Relaxed crystal structures

V3OsBe8 (P3m1), relaxed in r2SCAN:
{"group": "P3m1", "cell": {"a": 4.316, "c": 7.047}, "sites": [["V", "1a", 0, 0, 0], ["V", "1a", 0, 0, 0.3695], ["V", "1b", "1/3", "2/3", 0.5032], ["Os", "1b", "1/3", "2/3", 0.8732], ["Be", "1c", "2/3", "1/3", 0.4357], ["Be", "1c", "2/3", "1/3", 0.9378], ["Be", "3d", 0.4965, 0.5035, 0.1874], ["Be", "3d", 0.8368, 0.1632, 0.6859]]}

Os2Be2AlSiH (P1), relaxed in r2SCAN:
{"group": "P1", "cell": {"a": 4.492, "b": 4.494, "c": 4.767, "alpha": 76.18, "beta": 61.23, "gamma": 59.43}, "sites": [["Os", "1a", 0, 0, 0], ["Os", "1a", 0.7587, 0.4982, 0.5008], ["Be", "1a", 0.666, 0.6884, -0.0144], ["Be", "1a", 0.4135, 0.1276, 0.5029], ["Si", "1a", 0.3406, 0.3212, -0.0098], ["Al", "1a", 0.0902, 0.817, 0.501], ["H", "1a", 0.6275, 0.3758, 0.2611]]}

Os2Be2AlSi (C2), relaxed in r2SCAN:
{"group": "C2", "cell": {"a": 4.437, "b": 7.636, "c": 4.668, "beta": 117.36}, "sites": [["Os", "2a", 0, 0, 0], ["Os", "2b", 0, 0.2538, 0.5], ["Be", "2a", 0, 0.3265, 0], ["Be", "2b", 0, 0.5769, 0.5], ["Al", "2a", 0, 0.6592, 0], ["Si", "2b", 0, 0.9101, 0.5]]}

VOsB4 (Pmma), relaxed in r2SCAN:
{"group": "Pmma", "cell": {"a": 7.383, "b": 2.849, "c": 4.984}, "sites": [["Os", "2e", 0.25, 0, 0.3316], ["V", "2f", 0.25, 0.5, 0.8346], ["B", "4i", 0.5475, 0, 0.3337], ["B", "4j", 0.5419, 0.5, 0.8329]]}

OsBeSi (P3112), relaxed in r2SCAN:
{"group": "P3_112", "cell": {"a": 4.359, "c": 6.195}, "sites": [["Os", "3a", 0.4997, 0.5003, "1/3"], ["Be", "3a", 0.1682, 0.8318, "1/3"], ["Si", "3a", 0.8411, 0.1589, "1/3"]]}

OsBeSi (Ama2), relaxed in r2SCAN:
{"group": "Ama2", "cell": {"a": 8.352, "b": 4.35, "c": 7.475}, "sites": [["Os", "4a", 0, 0, 0], ["Be", "4a", 0, 0, 0.3325], ["Si", "4a", 0, 0, 0.658], ["Os", "4b", 0.25, 0.249, 0.2503], ["Be", "4b", 0.25, 0.2535, 0.5812], ["Si", "4b", 0.25, 0.2545, 0.9149]]}

OsBeSi (Pnma), relaxed in r2SCAN:
{"group": "Pnma", "cell": {"a": 4.746, "b": 3.874, "c": 7.45}, "sites": [["Os", "4c", 0.1364, 0.25, 0.6259], ["Be", "4c", 0.1317, 0.25, -0.0345], ["Si", "4c", 0.6801, 0.25, 0.195]]}

Os2Be2SiPH (P1), relaxed in r2SCAN:
{"group": "P1", "cell": {"a": 4.298, "b": 4.164, "c": 4.891, "alpha": 74.81, "beta": 69.08, "gamma": 61.85}, "sites": [["Os", "1a", 0, 0, 0], ["Os", "1a", 0.8562, 0.457, 0.4515], ["Be", "1a", 0.6901, 0.7007, -0.0937], ["Be", "1a", 0.4617, 0.1136, 0.5167], ["Si", "1a", 0.3609, 0.3316, -0.0181], ["P", "1a", 0.1496, 0.7993, 0.5066], ["H", "1a", 0.6829, 0.3826, 0.2068]]}

Os2Be2SiP (C2), relaxed in r2SCAN:
{"group": "C2", "cell": {"a": 4.301, "b": 7.592, "c": 4.652, "beta": 116.48}, "sites": [["Os", "2a", 0, 0, 0], ["Os", "2b", 0, 0.7535, 0.5], ["Be", "2a", 0, 0.665, 0], ["Be", "2b", 0, 0.4188, 0.5], ["Si", "2a", 0, 0.3404, 0], ["P", "2b", 0, 0.0971, 0.5]]}
